Monoclinic Hf3Zr3C2P2 from first principles

Hf3Zr3C2P2 was derived from Sc3CP (Cmcm; itself a constructed crystal) by replacing Sc by Zr, then replacing 50% of the Zr by Hf in an ordered pattern.

Method
The geometry is from r2SCAN (our DFT code, 500 eV cutoff) under symmetry constraints. Single-point runs followed with the hybrid HSE06 (our DFT code). Values from PBEsol (our DFT code) and the machine-learned potential PET-OMAD-S follow a separate relaxation.

Computing times, on virtual CPUs of a shared AMD EPYC server
Method | k-points | One run
r2SCAN (our DFT code) | 9×9×4 | 3.7 min on 1 CPU
r2SCAN (VASP) | 9×9×4 | not given
PBEsol (our DFT code) | 9×9×4 | 1.9 min on 1 CPU
r2SCAN-L (VASP) | 9×9×4 | not given
r2SCAN+SOC (our DFT code) | 9×9×4 | 2.6 min on 4 CPUs
HSE06 (our DFT code) | 9×9×4 | 3.1 min on 8 CPUs
HSEsol (our DFT code) | 9×9×4 | 2.8 min on 8 CPUs
PET-OMAD-S | n/a | under 1 s on 1 CPU
One run is the wall time to compute the 10-atom cell from scratch, at fixed geometry with those k-points, plus any analysis of its bands, orbitals and charges, which differs between methods.

The formation energy's elemental references include diamond-cubic C and orthorhombic P. HSE06 tends to make a metal's bands too wide and its moments too large, so a GGA is often nearer to measurement. The density of states is a broadened average over interpolated bands, and can be 20% or more from the value at the Fermi level itself.

Structure
The crystal is monoclinic (Cm). Its primitive cell in extended XYZ format, in Å:
10
Lattice="1.7222 -5.4834 -0.0009 1.7222 5.4834 0.0009 0 0.0014 8.6105" pbc="T T T"
C 1.722 5.441 8.6
C 1.722 -5.447 4.333
P 1.722 2.718 2.146
P 1.722 -2.684 6.454
Zr 1.722 -4.779 2.145
Zr 1.722 1.454 8.103
Zr 1.722 -1.459 3.813
Hf 1.722 4.773 6.452
Hf 1.722 -1.464 0.492
Hf 1.722 1.456 4.819

Stability
At 0 K, PET-OMAD-S finds no imaginary vibration in a supercell of 80 atoms.

Properties
Method | Formation energy (eV/atom) | Volume per atom (Å³) | Bulk modulus (GPa) | Density of states within 0.4 eV of E_F (states/eV per atom)
r2SCAN | −1.181 | 16.26 | n/a | 0.38
HSE06 | n/a | n/a | n/a | 0.31
PBEsol | −1.132 | 15.85 | n/a | 0.41
PET-OMAD-S | −1.132 | 15.86 | 162 | n/a

It has no band gap in r2SCAN, and the states at the Fermi level are mainly Zr d and Hf d. It has none in HSE06 or HSEsol either.